Relaxed surfaces of CoAs (Pnma)

Miller indices refer to the conventional cell with roughly a = 5.2 Å, b = 3.5 Å, c = 5.8 Å. A slab's termination, or an adsorbate's site, needn't be the most stable one. Unless it was free, the lattice is the bulk crystal's, which may come from another functional.

A (210) slab with H added as an adsorbate (40 As, 40 Co and 1 H atoms, net moment 9.9 μB), relaxed in r2SCAN with the first 40 atoms held:
81
Lattice="5.8601 8.6583 0 -5.8601 8.6583 0 0 0 23.7777" pbc="T T F"
As -0.673 4.816 5.77
As -2.257 9.145 5.77
As 3.603 9.145 5.77
As -0.673 13.475 5.77
Co -1.121 2.553 6.176
Co -1.809 6.882 6.176
Co 4.051 6.882 6.176
Co -1.121 11.211 6.176
As 0.652 1.55 7.081
Co 1.026 3.906 7.11
As -3.582 5.879 7.081
As 2.278 5.879 7.081
Co -3.956 8.235 7.11
Co 1.904 8.235 7.11
As 0.652 10.208 7.081
Co 1.026 12.564 7.11
As -0.361 7.624 7.712
As -2.569 11.953 7.712
As 3.291 11.953 7.712
As -0.361 16.282 7.712
Co -1.263 5.219 8.116
Co -1.667 9.549 8.116
Co 4.193 9.549 8.116
Co -1.263 13.878 8.116
Co 1.185 6.625 9.138
Co -4.115 10.954 9.138
Co 1.745 10.954 9.138
Co 1.185 15.283 9.138
As 0.468 4.313 9.293
As -3.398 8.643 9.293
As 2.462 8.643 9.293
As 0.468 12.972 9.293
As -0.451 1.64 9.885
As -2.479 5.969 9.885
As 3.381 5.969 9.885
As -0.451 10.298 9.885
Co -1.731 3.62 10.105
Co -1.199 7.949 10.105
Co 4.661 7.949 10.105
Co -1.731 12.279 10.105
Co 1.734 5.031 11.169
Co -4.661 9.368 11.173
Co 1.195 9.361 11.178
Co 1.734 13.693 11.168
As 0.447 7.012 11.392
As -3.385 11.35 11.412
As 2.476 11.345 11.388
As 0.457 15.676 11.39
As -0.465 4.342 11.983
As -2.459 8.673 11.986
As 3.394 8.671 11.986
As -0.463 13.003 11.978
Co -1.184 2.03 12.138
Co -1.743 6.357 12.133
Co 4.126 6.368 12.123
Co -1.185 10.693 12.141
Co 1.272 3.48 13.199
Co 1.668 7.749 13.168
Co -4.19 7.77 13.158
Co 1.266 12.098 13.158
As 2.594 5.377 13.527
As 0.355 1.025 13.567
As -3.291 5.365 13.559
As 0.354 9.683 13.568
Co -1.017 13.416 14.147
Co -1.034 4.76 14.158
As -0.659 7.1 14.196
Co -1.903 9.079 14.167
Co 3.944 9.077 14.164
As -2.261 11.444 14.218
As 3.559 11.438 14.175
As -0.657 15.768 14.199
Co 1.144 6.057 15.086
Co -4.027 10.409 15.085
Co 1.805 10.427 15.089
Co 1.114 14.756 15.081
As 0.576 3.764 15.527
As -3.608 8.151 15.503
As 2.243 8.174 15.494
As 0.677 12.498 15.503
H 1.704 5.044 16.157

A (210) slab with S added as an adsorbate (40 As, 40 Co and 1 S atoms, net moment 10.4 μB), relaxed in r2SCAN with the first 40 atoms held:
81
Lattice="5.8601 8.6583 0 -5.8601 8.6583 0 0 0 23.7777" pbc="T T F"
As -0.673 4.816 5.77
As -2.257 9.145 5.77
As 3.603 9.145 5.77
As -0.673 13.475 5.77
Co -1.121 2.553 6.176
Co -1.809 6.882 6.176
Co 4.051 6.882 6.176
Co -1.121 11.211 6.176
As 0.652 1.55 7.081
Co 1.026 3.906 7.11
As -3.582 5.879 7.081
As 2.278 5.879 7.081
Co -3.956 8.235 7.11
Co 1.904 8.235 7.11
As 0.652 10.208 7.081
Co 1.026 12.564 7.11
As -0.361 7.624 7.712
As -2.569 11.953 7.712
As 3.291 11.953 7.712
As -0.361 16.282 7.712
Co -1.263 5.219 8.116
Co -1.667 9.549 8.116
Co 4.193 9.549 8.116
Co -1.263 13.878 8.116
Co 1.185 6.625 9.138
Co -4.115 10.954 9.138
Co 1.745 10.954 9.138
Co 1.185 15.283 9.138
As 0.468 4.313 9.293
As -3.398 8.643 9.293
As 2.462 8.643 9.293
As 0.468 12.972 9.293
As -0.451 1.64 9.885
As -2.479 5.969 9.885
As 3.381 5.969 9.885
As -0.451 10.298 9.885
Co -1.731 3.62 10.105
Co -1.199 7.949 10.105
Co 4.661 7.949 10.105
Co -1.731 12.279 10.105
Co 1.733 5.041 11.168
Co -4.669 9.364 11.187
Co 1.197 9.369 11.167
Co 1.734 13.696 11.179
As 0.455 7.021 11.39
As -3.396 11.357 11.378
As 2.471 11.357 11.412
As 0.453 15.678 11.39
As -0.484 4.354 11.978
As -2.464 8.679 11.98
As 3.41 8.677 11.981
As -0.458 13.014 11.977
Co -1.191 2.04 12.14
Co -1.748 6.373 12.132
Co -1.185 10.707 12.14
Co 4.13 6.36 12.152
Co 1.244 3.448 13.151
Co -4.185 7.748 13.18
Co 1.678 7.776 13.157
Co 1.271 12.15 13.212
As -3.293 5.401 13.549
As 2.555 5.379 13.534
As 0.359 9.675 13.514
As 0.355 1.043 13.559
Co -1.047 4.766 14.149
Co -1.901 9.095 14.149
As -2.35 11.439 14.118
As -0.65 7.116 14.191
Co 3.97 9.074 14.165
As 3.586 11.436 14.208
Co -1.034 13.387 14.219
As -0.593 15.781 14.195
Co 1.831 10.341 15.02
Co 1.123 6.097 15.079
Co -4.078 10.474 15.098
Co 1.249 14.883 15.216
As 0.641 3.853 15.505
As 2.286 8.134 15.509
As -3.572 8.274 15.519
As 0.514 12.17 15.56
S 1.458 13.63 16.936

A (210) slab with S added as an adsorbate (40 As, 40 Co and 1 S atoms, net moment 10.9 μB), relaxed in r2SCAN with the first 40 atoms held:
81
Lattice="5.8601 8.6583 0 -5.8601 8.6583 0 0 0 23.7777" pbc="T T F"
As -0.673 4.816 5.77
As -2.257 9.145 5.77
As 3.603 9.145 5.77
As -0.673 13.475 5.77
Co -1.121 2.553 6.176
Co -1.809 6.882 6.176
Co 4.051 6.882 6.176
Co -1.121 11.211 6.176
As 0.652 1.55 7.081
Co 1.026 3.906 7.11
As -3.582 5.879 7.081
As 2.278 5.879 7.081
Co -3.956 8.235 7.11
Co 1.904 8.235 7.11
As 0.652 10.208 7.081
Co 1.026 12.564 7.11
As -0.361 7.624 7.712
As -2.569 11.953 7.712
As 3.291 11.953 7.712
As -0.361 16.282 7.712
Co -1.263 5.219 8.116
Co -1.667 9.549 8.116
Co 4.193 9.549 8.116
Co -1.263 13.878 8.116
Co 1.185 6.625 9.138
Co -4.115 10.954 9.138
Co 1.745 10.954 9.138
Co 1.185 15.283 9.138
As 0.468 4.313 9.293
As -3.398 8.643 9.293
As 2.462 8.643 9.293
As 0.468 12.972 9.293
As -0.451 1.64 9.885
As -2.479 5.969 9.885
As 3.381 5.969 9.885
As -0.451 10.298 9.885
Co -1.731 3.62 10.105
Co -1.199 7.949 10.105
Co 4.661 7.949 10.105
Co -1.731 12.279 10.105
Co 1.728 5.009 11.125
Co -4.653 9.374 11.173
Co 1.195 9.375 11.199
Co 1.73 13.702 11.185
As 0.465 7.032 11.394
As -3.379 11.348 11.393
As 2.46 11.373 11.399
As 0.479 15.694 11.378
As -0.483 4.355 11.972
As -2.427 8.681 11.989
As 3.402 8.702 11.972
As -0.491 13.035 12.02
Co -1.193 2.06 12.137
Co -1.72 6.37 12.149
Co 4.135 6.382 12.144
Co -1.174 10.713 12.154
Co 1.265 3.481 13.174
Co -4.158 7.779 13.157
Co 1.708 7.778 13.202
Co 1.226 12.131 13.2
As 2.472 5.433 13.334
As 0.39 1.067 13.53
As -3.29 5.387 13.57
As 0.393 9.738 13.565
Co 3.999 9.104 14.142
As -0.55 15.846 14.113
Co -1.025 4.752 14.17
As -0.593 7.088 14.211
Co -1.847 9.091 14.179
As 3.578 11.444 14.203
As -2.286 11.469 14.177
Co -1.176 13.556 14.401
Co 1.201 5.961 15.087
Co -4.031 10.427 15.077
Co 1.162 14.822 15.125
Co 1.798 10.49 15.182
As 0.594 3.746 15.513
As 2.426 8.056 15.514
As -3.56 8.198 15.524
As 0.669 12.571 15.546
S 3.235 5.784 16.038

A (210) slab (40 As and 40 Co atoms, net moment 11.1 μB), relaxed in r2SCAN with the first 40 atoms held:
80
Lattice="5.8601 8.6583 0 -5.8601 8.6583 0 0 0 23.7777" pbc="T T F"
As -0.673 4.816 5.77
As -2.257 9.145 5.77
As 3.603 9.145 5.77
As -0.673 13.475 5.77
Co -1.121 2.553 6.176
Co -1.809 6.882 6.176
Co 4.051 6.882 6.176
Co -1.121 11.211 6.176
As 0.652 1.55 7.081
Co 1.026 3.906 7.11
As -3.582 5.879 7.081
As 2.278 5.879 7.081
Co -3.956 8.235 7.11
Co 1.904 8.235 7.11
As 0.652 10.208 7.081
Co 1.026 12.564 7.11
As -0.361 7.624 7.712
As -2.569 11.953 7.712
As 3.291 11.953 7.712
As -0.361 16.282 7.712
Co -1.263 5.219 8.116
Co -1.667 9.549 8.116
Co 4.193 9.549 8.116
Co -1.263 13.878 8.116
Co 1.185 6.625 9.138
Co -4.115 10.954 9.138
Co 1.745 10.954 9.138
Co 1.185 15.283 9.138
As 0.468 4.313 9.293
As -3.398 8.643 9.293
As 2.462 8.643 9.293
As 0.468 12.972 9.293
As -0.451 1.64 9.885
As -2.479 5.969 9.885
As 3.381 5.969 9.885
As -0.451 10.298 9.885
Co -1.731 3.62 10.105
Co -1.199 7.949 10.105
Co 4.661 7.949 10.105
Co -1.731 12.279 10.105
Co 1.731 5.041 11.174
Co -4.662 9.366 11.18
Co 1.201 9.368 11.172
Co 1.73 13.697 11.172
As 0.453 7.022 11.391
As 2.481 11.347 11.392
As -3.384 11.35 11.39
As 0.45 15.674 11.391
As -0.468 4.346 11.982
As -2.468 8.671 11.985
As 3.4 8.676 11.984
As -0.469 13.001 11.986
Co -1.181 2.034 12.143
Co -1.744 6.363 12.134
Co 4.116 6.361 12.141
Co -1.19 10.689 12.136
Co 1.266 3.45 13.163
Co -4.194 7.747 13.172
Co 1.666 7.776 13.162
Co 1.261 12.097 13.155
As -3.29 5.359 13.55
As 0.366 1.033 13.571
As 2.566 5.377 13.57
As 0.359 9.697 13.561
Co -1.031 4.758 14.164
As -0.652 7.117 14.184
Co -1.909 9.097 14.172
Co 3.958 9.079 14.171
As 3.593 11.436 14.21
As -2.292 11.456 14.178
Co -1.022 13.412 14.173
As -0.641 15.766 14.189
Co 1.113 6.114 15.098
Co 1.82 10.423 15.076
Co -4.054 10.464 15.099
Co 1.155 14.746 15.158
As 0.671 3.855 15.512
As -3.609 8.23 15.517
As 2.245 8.173 15.512
As 0.645 12.448 15.493
